Relaxed structures: amorphous As14S44Te24Se18

A learned potential made each cell by melting and quenching, and DFT then relaxed it at 0 K.

A cell of the glass, with its volume free (14 As, 44 S, 18 Se and 24 Te atoms), relaxed in r2SCAN+rVV10:
100
Lattice="14.3326 0 0 0 14.3326 0 0 0 14.3326" pbc="T T T"
Te 9.777 2.705 0.172
S 10.948 7.111 0.243
S 12.439 4.089 0.298
As 3.274 12.474 0.518
Se 10.941 13.67 0.494
Se 13.063 7.323 0.876
Se 2.925 8.704 0.899
Te 4.798 3.537 1.073
S 3.209 5.391 1.226
As 12.349 9.68 1.214
S 14.284 0.557 1.338
S 4.903 13.884 1.277
S 7.4 9.03 1.423
S 14.228 11.01 1.359
Se 6.684 12.586 1.422
S 10.289 11.866 1.626
S 9.824 6.383 1.792
As 4.563 7.153 1.803
As 12.089 0.648 2.216
Te 0.392 4.175 2.569
S 7.331 1.484 2.947
Se 9.378 2.396 2.904
Te 9.016 8.313 3.016
Te 1.328 1.447 3.091
As 2.52 9.349 3.188
S 0.574 8.162 3.486
Se 1.806 12.941 3.505
S 12.477 3.826 3.592
S 6.908 12.216 3.568
S 6.54 5.319 3.69
S 5.778 10.455 3.837
S 12.365 13.438 3.825
S 3.965 7.747 3.929
Te 10.05 12.765 3.899
S 13.651 9.65 4.165
As 5.059 3.705 4.381
S 6.494 1.899 4.742
Se 1.629 4.957 4.698
S 11.406 7.036 5.044
Te 3.594 13.172 5.194
S 4.693 10.892 5.491
Te 12.267 4.858 5.704
S 8.687 4.509 5.898
As 6.861 5.904 5.888
As 12.899 8.462 5.96
S 2.877 1.762 6.213
S 9.696 14.237 6.44
S 5.199 4.51 6.549
Te 0.95 3.452 6.636
S 11.443 10.099 6.557
Te 2.207 7.695 6.769
Se 2.121 12.527 7.15
Se 13.458 14.074 7.352
Te 11.428 1.232 7.685
S 4.435 7.776 7.68
Se 9.054 12.521 7.682
Se 4.206 1.558 7.892
Se 9.164 4.102 7.997
Te 6.572 12.973 8.107
S 11.658 9.823 8.579
Se 11.017 5.414 8.692
As 4.676 9.803 8.696
S 1.007 7.102 8.78
S 6.823 9.191 9.129
Se 13.732 10.433 9.054
Se 13.455 3.244 9.172
Te 3.359 13.728 9.209
S 7.033 0.682 9.45
S 0.864 1.977 9.647
Te 13.807 12.917 9.624
Te 2.858 5.758 9.726
As 9.753 7.223 9.784
Te 6.721 5.073 10.107
S 8.595 0.141 10.616
Se 3.627 9.236 10.814
As 7.058 10.65 10.864
Se 11.675 0.685 11.139
S 9.241 10.575 11.124
S 12.849 6.281 11.203
S 8.655 5.938 11.277
S 11.377 7.626 11.372
S 3.885 2.761 11.476
Te 10.181 2.843 11.483
As 2.69 11.35 11.503
S 1.479 5.046 11.555
As 1.637 2.795 11.69
Te 4.395 0.407 11.98
Te 5.038 6.082 12.063
Te 12.806 3.847 12.363
S 1.127 10.158 12.584
S 6.617 9.231 12.663
Se 7.997 13.794 12.655
S 12.995 0.992 12.804
S 4.422 11.807 12.982
S 12.173 10.279 13.316
Te 7.273 1.794 13.538
As 13.957 11.651 13.531
Te 2.036 0.105 13.552
Te 8.723 9.749 13.639
Te 6.698 5.11 14.156

A cell of the glass, with its volume free (14 As, 44 S, 18 Se and 24 Te atoms), relaxed in r2SCAN+rVV10:
100
Lattice="14.3078 0 0 0 14.3078 0 0 0 14.3078" pbc="T T T"
S 2.167 13.659 0.045
As 5.799 6.846 0.125
S 4.492 10.353 0.161
S 5.747 13.864 0.159
S 11.558 7.584 0.446
As 3.036 4.2 0.458
S 1.04 5.298 0.521
S 12.897 0.553 1.425
S 7.304 2.208 1.552
Se 4.046 6.037 1.623
S 10.045 13.981 1.706
As 9.469 2.798 1.83
S 9.071 5.056 1.88
S 3.587 10.483 1.948
Se 8.654 10.819 1.952
S 2.106 1.408 2.276
S 8.373 12.984 2.303
Te 14.082 2.3 2.518
S 3.137 3.147 2.533
S 0.092 11.147 2.935
Se 12.325 5.302 3.224
S 4.691 9.169 3.234
As 11.782 13.842 3.2
Se 1.126 7.617 3.393
Te 5.037 12.868 3.787
S 9.375 2.277 4.114
Se 0.163 12.852 4.322
As 10.952 7.007 4.378
Te 13.718 9.312 4.352
Se 6.839 0.122 4.545
Te 0.191 5.517 4.47
Se 11.383 1.551 4.587
S 5.343 4.728 4.694
Se 7.761 8.628 4.764
S 10.51 11.414 4.915
Se 3.511 9.423 5.022
S 9.253 5.662 5.189
Te 2.132 0.203 5.271
Te 8.166 10.963 5.612
S 3.741 5.544 5.719
S 0.157 1.188 5.908
S 5.606 1.369 5.968
Te 4.834 11.402 6.22
Te 6.73 3.504 6.26
S 11.994 7.271 6.365
As 8.748 7.371 6.629
Te 2.552 3.731 6.785
Se 11.339 12.19 6.811
As 11.792 5.004 7.088
S 1.271 7.554 7.303
Te 6.346 6.734 7.539
Se 0.282 11.425 7.646
S 12.448 10.48 7.672
Te 9.119 0.966 7.827
Te 2.831 13.317 7.863
S 11.649 2.274 8.069
Te 6.534 14.256 8.494
S 13.445 5.062 8.624
Se 9.86 5.31 8.623
As 13.876 7.275 8.83
Te 4.148 2.951 8.907
As 2.838 7.548 8.91
Te 0.988 0.887 8.977
S 2.934 9.872 9.181
S 6.245 9.647 9.387
Te 13.13 13.474 9.498
S 9.357 8.55 9.55
S 1.075 10.537 9.581
S 6.806 6.231 9.841
S 9.014 1.903 10.075
As 11.088 2.803 10.116
S 10.431 6.911 10.068
Se 1.232 6.907 10.586
As 7.377 8.237 10.745
Te 10.283 11.596 10.656
Se 7.351 13.07 10.697
Te 5.512 11.358 10.937
S 12.372 10.192 11.032
Se 3.44 3.863 11.224
Se 12.375 0.855 11.338
S 3.895 0.259 11.402
S 1.519 3.058 11.818
Te 1.581 0.47 11.894
S 6.482 1.945 12.436
S 12.786 5.533 12.398
S 4.622 7.248 12.523
Te 10.676 13.285 12.758
S 12.775 10.324 13
Se 1.724 11.936 13.085
S 9.641 3.274 13.162
Te 2.979 8.873 13.19
S 13.027 7.303 13.348
As 4.593 1.178 13.399
Se 13.637 12.276 13.448
S 6.662 5.018 13.482
Te 9.496 8.13 13.602
Te 8.892 11.002 13.653
As 8.952 5.176 13.894
As 7.629 0.854 14.06
Te 13.466 3.87 14.188

A cell of the glass, with its volume free (14 As, 44 S, 18 Se and 24 Te atoms), relaxed in r2SCAN+rVV10:
100
Lattice="14.3269 0 0 0 14.3269 0 0 0 14.3269" pbc="T T T"
S 2.981 4.7 0.006
As 5.133 6.481 0.522
As 9.92 0.608 0.645
S 2.188 13.661 0.757
S 12.475 8.362 0.905
Te 6.785 12.555 1.001
Te 13.332 12.437 1.155
S 0.054 8.876 1.34
Te 8.393 3.742 1.944
S 6.048 3.84 1.938
S 5.057 9.602 1.961
S 11.386 1.535 2.094
S 0.796 5.8 2.464
Te 11.878 6.605 2.521
S 5.164 7.658 2.497
Te 9.171 7.289 2.691
Se 0.02 10.588 2.734
S 2.451 14.141 2.723
Te 7.259 10.573 2.9
S 9.79 11.392 3.027
S 0.677 0.612 3.396
As 0.678 3.638 3.387
S 6.379 0.362 3.496
S 1.975 6.978 3.574
Te 4.839 2.023 3.724
Te 9.874 1.418 3.968
S 12.868 3.517 4.361
S 10.497 10.135 4.414
Se 0.014 13.127 4.597
As 5.735 5.623 5.048
S 9.19 6.679 5.041
Te 4.153 11.494 5.03
S 10.689 13.708 4.968
S 8.007 5.028 5.115
Se 0.506 7.837 5.058
Se 2.143 4.071 5.184
S 6.197 8.202 5.38
S 3.587 0.656 5.601
S 5.68 3.262 5.616
S 9.16 10.091 6.009
Te 12.673 13.955 6.32
As 1.934 1.92 6.39
S 12.973 3.276 6.37
Se 2.176 10.826 6.463
Se 2.155 8.465 6.603
Se 5.948 11.733 6.74
S 8.469 2.365 7.105
S 4.967 5.803 7.192
S 8.188 0.395 7.268
As 5.267 8.047 7.318
Se 12.087 5.03 7.397
S 9.668 11.583 7.354
S 12.646 8.099 7.556
As 14.077 6.326 7.781
S 13.565 9.845 8.012
Te 5.841 14.042 8.04
S 3.044 2.917 8.14
S 8.634 6.578 8.266
S 0.597 13.359 8.458
S 9.21 3.209 8.863
Se 7.197 8.084 8.96
As 7.537 4.751 9.089
Te 11.174 0.234 9.342
Te 9.982 10.327 9.41
S 2.359 13.853 9.377
Se 14.284 2.168 9.726
As 2.316 1.81 9.948
Te 12.631 10.677 10.133
Se 6.825 12.907 10.084
Se 0.262 6.015 10.167
As 13.602 14.229 10.178
Se 2.465 8.503 10.288
Te 4.308 10.224 10.353
Te 4.169 5.054 10.707
S 6.342 2.057 11.179
As 10.584 6.002 11.379
S 11.508 3.932 11.513
Se 8.093 5.06 11.468
Te 10.527 12.871 11.733
Te 5.135 14.189 11.744
As 7.058 7.28 12.002
Te 13.285 7.254 12.024
S 8.982 8.52 11.963
Se 1.311 12.536 12.111
Te 2.647 6.699 12.338
Te 3.628 11.525 12.711
Te 5.209 3.503 12.799
Se 11.629 0.33 13.278
Se 6.957 11.025 13.255
Se 13.952 11.358 13.302
Te 1.41 3.062 13.498
S 13.791 5.484 13.6
S 10.449 6.076 13.64
S 4.13 8.139 13.592
As 11.804 4.257 13.734
S 10.603 11.009 13.745
Te 3.506 1.227 14.016
As 8.897 9.721 13.994
S 8.853 2.536 14.205
S 7.276 6.838 14.242

A cell of the glass, with its volume free (14 As, 44 S, 18 Se and 24 Te atoms), relaxed in r2SCAN+rVV10:
100
Lattice="14.3617 0 0 0 14.3617 0 0 0 14.3617" pbc="T T T"
S 11.938 5.015 0.072
Te 12.58 2.668 0.321
Se 5.882 6.016 0.297
S 9.729 8.551 0.352
S 8.69 3.266 0.54
Te 10.138 1.301 0.563
Te 6.615 13.05 0.574
S 10.719 11.77 0.731
S 3.377 2.27 0.768
As 12.971 11.368 0.834
Te 2.236 13.297 0.887
S 1.652 11.01 1.117
Se 9.475 6.751 1.612
S 11.547 6.004 1.841
S 12.607 9.463 2.046
As 10.369 9.942 2.034
As 5.815 10.101 1.974
S 1.284 7.97 2.193
S 7.544 11.518 2.206
Te 1.988 5.61 2.33
As 5.152 6.901 2.384
S 8.521 3.792 2.513
S 3.3 3.11 2.601
As 6.204 3.578 2.627
S 6.753 8.391 3.109
Te 4.071 13.396 3.097
Te 0.91 1.656 3.224
S 13.532 14.296 3.268
Se 4.251 10.988 3.723
S 5.794 5.347 3.945
Te 8.458 0.257 4.24
As 11.885 1.099 4.2
Se 0.356 5.027 4.321
Se 10.721 13.407 4.324
S 5.977 2.038 4.415
As 1.263 8.567 4.354
S 14.057 7.048 4.958
S 2.007 0.776 5.159
Se 3.225 7.447 5.241
S 8.915 10.628 5.235
S 10.79 7.731 5.378
Se 12.51 10.35 5.398
Te 8.812 6.385 5.59
S 6.648 2.971 6.107
S 7.491 11.52 6.381
Se 12.796 1.123 6.571
As 10.544 9.671 6.597
S 3.444 3.582 6.725
As 13.482 12.124 6.768
Te 8.039 13.884 6.832
Te 1.322 2.243 7.038
S 9.829 2.933 6.984
S 12.805 4.716 7.055
S 2.999 8.473 7.198
Te 4.044 12.354 7.201
Te 5.011 9.796 7.483
As 5.041 2.266 7.575
Se 9.162 4.932 7.678
As 11.889 2.85 7.979
S 1.668 0.315 8.341
S 0.382 11 8.296
S 11.828 12.467 8.26
Te 1.699 5.69 8.472
As 12.134 6.267 8.611
Te 8.414 8.239 8.88
S 5.784 3.798 9.093
Se 14.241 7.425 9.063
Te 5.081 13.135 9.645
Se 9.781 0.567 9.725
S 3.687 6.72 9.832
Se 8.626 10.597 9.84
As 13.143 11.454 9.835
Se 1.219 3.815 9.923
S 12.092 9.426 9.987
S 12.22 5.148 10.617
Te 3.121 0.55 10.656
Te 7.11 2.525 10.651
Se 7.466 6.744 10.703
S 2.407 11.224 10.948
Se 10.186 4.395 11.046
Se 4.095 5.298 11.378
S 1.553 12.953 11.43
Te 10.551 10.374 11.6
S 5.087 9.417 11.922
Te 10.328 14.013 11.878
S 9.14 6.104 12.003
S 12.654 0.256 12.131
Se 1.109 7.424 12.078
S 1.137 1.45 12.438
S 5.707 2.416 12.603
Te 7.646 11.85 12.607
Se 4.881 0.364 12.716
As 3.84 11.139 12.764
S 6.763 9.631 13.07
S 13.312 10.354 13.083
Te 3.226 6.42 13.588
Te 13.595 8.004 13.608
Te 1.618 3.326 13.719
S 12.898 14.161 14.09
S 2.878 9.782 14.292

A cell of the glass, with its volume free (14 As, 44 S, 18 Se and 24 Te atoms), relaxed in r2SCAN+rVV10:
100
Lattice="14.2741 0 0 0 14.2741 0 0 0 14.2741" pbc="T T T"
Te 10.189 3.634 0.07
S 0.056 12.878 0.121
S 1.26 9.816 0.204
S 5.987 6.447 0.363
Te 10.585 7.705 0.378
S 6.385 10.155 0.589
Se 2.455 8.039 0.69
S 7.227 11.999 0.805
Se 2.903 0.927 0.953
S 6.643 3.077 1.13
Te 12.664 3.329 1.379
S 3.45 4.449 1.36
As 0.64 6.71 1.422
As 5.594 4.882 2.025
Se 8.749 8.353 2.01
As 0.249 10.316 2.144
Te 0.511 14.27 2.2
Se 3.178 2.59 2.622
Te 4.78 13.424 2.618
S 13.853 8.256 2.715
Se 9.311 13.331 2.876
Se 6.906 1.993 3.027
S 11.663 5.018 2.985
S 12.739 13.144 3.143
S 5.184 8.277 3.503
Te 8.986 3.523 3.621
Se 2.275 10.663 3.56
Te 11.139 0.595 3.666
Te 0.701 3.98 3.763
As 10.391 8.18 3.759
S 6.225 12.021 4.123
S 10.5 10.181 4.41
S 13.028 5.358 4.485
S 3.751 7.272 4.498
S 14.017 1.95 4.648
As 7.729 13.538 4.752
Te 3.187 14.173 4.79
Se 6.83 8.894 4.857
S 8.089 7.034 5.095
Te 2.081 8.975 5.369
Se 4.757 3.705 5.503
Te 9.805 3.115 6.233
Te 12.623 9.641 6.233
Te 4.947 1.318 6.35
S 8.821 12.261 6.272
Se 2.827 4.558 6.579
As 0.585 1.69 6.79
S 13.343 12.782 6.984
S 1.015 12.303 7.124
Se 8.552 6.949 7.251
Te 4.287 10.204 7.38
Se 11.904 6.225 7.481
S 13.115 0.523 7.607
S 13.919 3.544 7.645
Te 0.143 6.53 7.618
Se 7.877 3.169 7.83
S 10.704 9.652 7.774
As 8.382 13.751 7.886
S 14.235 8.972 8.009
As 6.851 5.44 8.108
Se 3.741 7.945 8.484
S 6.463 12.9 8.849
Se 6.508 10.696 8.852
Te 3.372 4.438 9.066
S 10.03 12.903 9.202
As 1.546 11.628 9.329
S 11.288 6.684 9.532
As 11.619 9.013 9.741
Te 0.935 3.177 9.834
S 2.678 13.53 10.04
S 7.566 6.081 10.157
Te 11.628 3.378 10.301
S 13.948 12.249 10.403
As 2.771 8.488 10.69
Te 5.509 1.356 10.776
S 9.572 14.029 10.842
S 1.358 6.742 11.045
S 9.706 9.182 10.959
Se 7.521 2.812 11.257
As 0.872 14.047 11.29
S 6.012 8.64 11.438
Te 11.779 0.844 11.542
As 6.249 4.835 11.545
Te 5.221 10.942 11.73
S 4.397 7.5 11.918
Se 2.473 2.415 12.091
S 14.158 7.738 12.154
Se 10.78 4.9 12.261
Te 10.442 10.987 12.424
As 7.587 12.823 12.937
S 0.67 3.29 13.066
Te 5.347 14.245 13.121
S 1.681 12.945 13.195
S 13.553 1.881 13.437
S 7.387 5.695 13.375
S 13.694 6.518 13.693
S 8.673 0.368 13.901
S 11.71 9.749 14.142
S 4.543 10.538 14.079
Te 10.933 13.909 14.154

A cell of the glass, with its volume free (14 As, 44 S, 18 Se and 24 Te atoms), relaxed in r2SCAN+rVV10:
100
Lattice="14.3429 0 0 0 14.3429 0 0 0 14.3429" pbc="T T T"
S 2.825 2.89 0.179
Te 1.303 5.673 0.248
Te 12.909 13.952 0.418
Te 9.869 6.391 0.625
S 7.192 4.965 0.807
Se 12.249 7.213 0.901
Te 2.822 0.375 0.957
Te 8.852 13.863 1.044
Te 7.959 2.459 1.155
S 1.182 8.023 1.3
S 8.026 9.712 1.302
S 12.368 3.487 1.413
S 13.928 12.035 1.457
S 4.039 3.695 1.574
Te 2.785 11.816 2.065
As 13.043 5.462 2.364
S 6.304 5.727 2.469
S 2.769 8.104 2.493
S 1.189 0.966 2.618
S 7.348 12.723 2.659
Se 10.394 0.278 2.975
S 7.125 9.079 3.024
As 12.75 11.778 3.4
Te 2.594 4.34 3.501
Se 7.821 7.014 3.474
S 11.166 5.357 3.767
S 6.927 14.226 3.945
S 13.667 8.591 4.03
As 2.587 1.803 4.235
S 10.374 8.946 4.161
Se 3.742 12.869 4.172
S 0.035 10.484 4.328
S 13.49 13.643 4.473
As 8.967 0.012 4.974
Te 2.212 7.685 4.953
Se 4.645 7.219 5.425
S 12.043 6.06 5.481
S 8.672 2.167 5.622
Te 14.097 3.919 5.552
As 11.945 8.411 5.601
Te 8.559 10.201 5.643
S 1.217 1.986 5.997
S 3.037 11.927 6.005
Te 11.045 2.77 6.079
Te 4.869 4.616 6.06
S 12.417 13.268 6.188
As 4.767 10.43 6.478
Te 5.242 1.212 6.814
S 6.497 11.762 6.808
Se 7.095 5.237 7.037
As 0.921 5.335 7.576
S 13.841 12.817 7.591
S 9.796 9.963 7.671
Te 14.117 10.414 7.739
S 14.019 7.081 7.798
Se 11.523 1.583 8.291
Te 9.704 7.609 8.287
Te 7.321 1.684 8.423
Te 6.896 7.48 8.641
Se 2.556 8.728 8.592
Te 8.947 13.603 8.618
S 4.101 10.303 8.658
Se 14.334 3.652 9.095
S 3.34 2.543 9.282
Te 3.81 6.555 9.297
Te 7.177 11.826 9.645
As 3.18 0.352 9.717
As 10.264 3.043 9.748
Se 12.503 10.438 9.752
S 0.898 0.22 9.953
S 11.516 4.879 10.311
As 12.467 8.215 10.627
Se 6.445 1.06 10.806
Te 1.815 3.685 10.843
S 6.955 8.361 11.023
S 9.91 5.642 11.348
S 1.322 11.775 11.412
S 5.04 4.249 11.584
S 0.186 8.165 11.551
Se 3.613 7.334 11.725
Se 10.421 1.741 11.819
S 3.404 0.282 12.028
As 6.905 3.043 12.12
Se 8.304 11.834 12.061
As 1.234 13.972 12.101
Te 14.049 5.874 12.325
S 11.08 9.024 12.345
S 7.202 6.911 12.378
S 12.497 1.674 12.525
S 4.328 10.799 12.502
Te 12.068 12.597 12.512
As 5.123 6.011 13.022
Se 2.183 10.675 13.084
S 10.127 4.744 13.243
S 6.964 13.111 13.191
Se 12.345 10.256 13.613
Se 13.564 3.269 13.873
S 6.156 1.974 13.982
Se 6.329 9.64 14.22
As 5.318 11.799 14.277
